Relaxed structures: P4/nmm ZrSiS(001) on I4/mcm Co2B(211)

4 cells of ZrSiS(001) on 2 of Co2B(211), with [010] along [11-3]; the film is strained by +2.9% and +1.5% in the plane and −1.3% along its normal. The learned potential PET-MAD placed the film on the substrate, for up to three pairs of terminations. DFT then relaxed up to 6 Å on each side of the interface, with the rest of the substrate held and the rest of the film rigid, and the same atoms of each slab alone.

The interface (24 B, 48 Co, 16 S, 16 Si and 16 Zr atoms), relaxed in r2SCAN+rVV10:
120
Lattice="3.3175 6.4487 0 -4.8249 6.4487 0 0 0 40.32" pbc="T T F"
B 0.905 3.121 6.979
B 0.151 9.569 6.979
Co -1.024 6.096 7.138
Co 3.047 6.096 7.138
Co -1.131 3.426 7.456
Co -2.99 7.739 7.477
Co 1.081 7.739 7.477
Co -1.884 9.875 7.456
Co -3.097 5.068 7.795
Co 0.974 5.068 7.795
B -0.201 1.595 7.954
B -0.955 8.044 7.954
B -2.06 6.518 8.93
B 2.011 6.518 8.93
Co 0.836 3.045 9.089
Co 0.082 9.494 9.089
Co -1.131 4.687 9.428
Co -4.096 6.824 9.407
Co -0.025 6.824 9.407
Co -1.884 11.136 9.428
Co -1.237 2.017 9.747
Co -1.991 8.466 9.747
B -3.166 4.993 9.906
B 0.905 4.993 9.906
B -0.201 3.467 10.882
B -0.954 9.916 10.882
Co -2.13 6.443 11.041
Co 1.942 6.443 11.041
Co 0.729 1.636 11.38
Co -2.236 3.773 11.359
Co 1.835 3.773 11.359
Co -0.025 8.085 11.38
Co -0.131 5.415 11.698
Co -0.885 11.864 11.698
B -1.307 1.942 11.857
B -2.06 8.39 11.857
B -3.166 6.865 12.833
B 0.905 6.865 12.833
Co -0.263 3.389 12.999
Co -1.013 9.835 12.996
Co -0.371 0.718 13.306
Co -2.235 5.025 13.33
Co 1.827 5.025 13.333
Co -1.128 7.168 13.303
Co -3.086 8.812 13.658
Co 0.983 8.809 13.653
B -0.197 5.338 13.8
B -0.95 11.773 13.801
B -1.306 3.811 14.808
B -2.051 10.247 14.802
Co -3.231 6.78 14.944
Co 0.852 6.797 14.954
Co -0.357 1.974 15.28
Co 0.725 4.125 15.287
Co -1.111 8.398 15.285
Co -0.016 10.565 15.274
Co -1.228 5.78 15.569
Co 2.815 5.757 15.554
B -3.117 8.713 15.764
B 0.936 8.752 15.761
B -4.246 7.125 16.745
B -0.161 7.186 16.782
Co -1.346 3.812 16.923
Co -2.123 10.187 16.903
Co -3.38 5.33 17.289
Co 0.784 5.391 17.316
Co -2.228 7.514 17.252
Co 1.886 7.601 17.258
Co 0.642 2.693 17.43
B 2.825 5.774 17.519
Co -0.115 9.099 17.463
B -1.242 5.75 17.573
S -0.245 1.988 19.307
S -1.816 6.825 19.346
S -0.099 10.084 19.34
S 1.455 5.212 19.402
Zr -2.545 9.247 20.146
Zr -0.971 4.398 20.156
Zr -4.227 6.004 20.193
Zr 0.675 7.659 20.185
Si -1.799 2.792 22.33
Si 0.649 3.593 22.323
Si -2.585 5.206 22.333
Si -0.144 6.012 22.326
Si 2.309 6.826 22.339
Si -3.374 7.638 22.323
Si -0.935 8.434 22.329
Si -1.725 10.854 22.332
Zr -0.181 1.986 24.498
Zr 1.478 5.21 24.498
Zr -1.764 6.822 24.498
Zr -0.105 10.047 24.498
S -0.973 4.403 25.354
S -4.215 6.016 25.354
S 0.686 7.628 25.354
S -2.556 9.24 25.354
S -0.18 1.986 27.311
S 1.478 5.21 27.311
S -1.764 6.822 27.311
S -0.105 10.047 27.311
Zr -0.971 4.404 28.166
Zr -4.213 6.016 28.166
Zr 0.687 7.628 28.166
Zr -2.554 9.24 28.166
Si -1.802 2.791 30.309
Si 0.65 3.598 30.309
Si -2.592 5.21 30.309
Si -0.144 6.016 30.309
Si 2.309 6.822 30.309
Si -3.386 7.628 30.309
Si -0.933 8.435 30.309
Si -1.727 10.852 30.309
Zr -0.18 1.986 32.454
Zr 1.479 5.211 32.454
Zr -1.763 6.823 32.454
Zr -0.104 10.047 32.454
S -0.972 4.405 33.368
S -4.214 6.017 33.368
S 0.687 7.629 33.368
S -2.555 9.241 33.368

The strained slab of P4/nmm ZrSiS(001) alone (16 S, 16 Si and 16 Zr atoms), relaxed in r2SCAN+rVV10:
48
Lattice="3.3175 6.4487 0 -4.8249 6.4487 0 0 0 28" pbc="T T F"
S -0.144 1.976 6.912
S 1.514 5.2 6.912
S -1.727 6.812 6.912
S -0.068 10.037 6.912
Zr -0.935 4.394 7.858
Zr -4.177 6.006 7.858
Zr 0.723 7.619 7.858
Zr -2.518 9.231 7.858
Si -1.765 2.782 10.001
Si 0.686 3.588 10.004
Si -2.556 5.2 10.003
Si -0.106 6.006 10.001
Si 2.344 6.812 10.004
Si -3.348 7.619 10.001
Si -0.897 8.424 10.004
Si -1.689 10.843 10.001
Zr -0.144 1.975 12.172
Zr 1.515 5.2 12.172
Zr -1.727 6.812 12.172
Zr -0.068 10.036 12.172
S -0.936 4.393 13.028
S -4.178 6.005 13.028
S 0.723 7.617 13.028
S -2.519 9.229 13.028
S -0.143 1.975 14.985
S 1.515 5.199 14.985
S -1.726 6.812 14.985
S -0.068 10.036 14.985
Zr -0.934 4.393 15.84
Zr -4.176 6.005 15.84
Zr 0.724 7.617 15.84
Zr -2.517 9.229 15.84
Si -1.765 2.781 17.983
Si 0.687 3.587 17.983
Si -2.555 5.2 17.983
Si -0.107 6.005 17.983
Si 2.346 6.812 17.983
Si -3.348 7.617 17.983
Si -0.896 8.424 17.983
Si -1.69 10.842 17.983
Zr -0.143 1.976 20.128
Zr 1.516 5.2 20.128
Zr -1.726 6.812 20.128
Zr -0.067 10.037 20.128
S -0.935 4.394 21.043
S -4.177 6.006 21.043
S 0.724 7.619 21.043
S -2.518 9.231 21.043
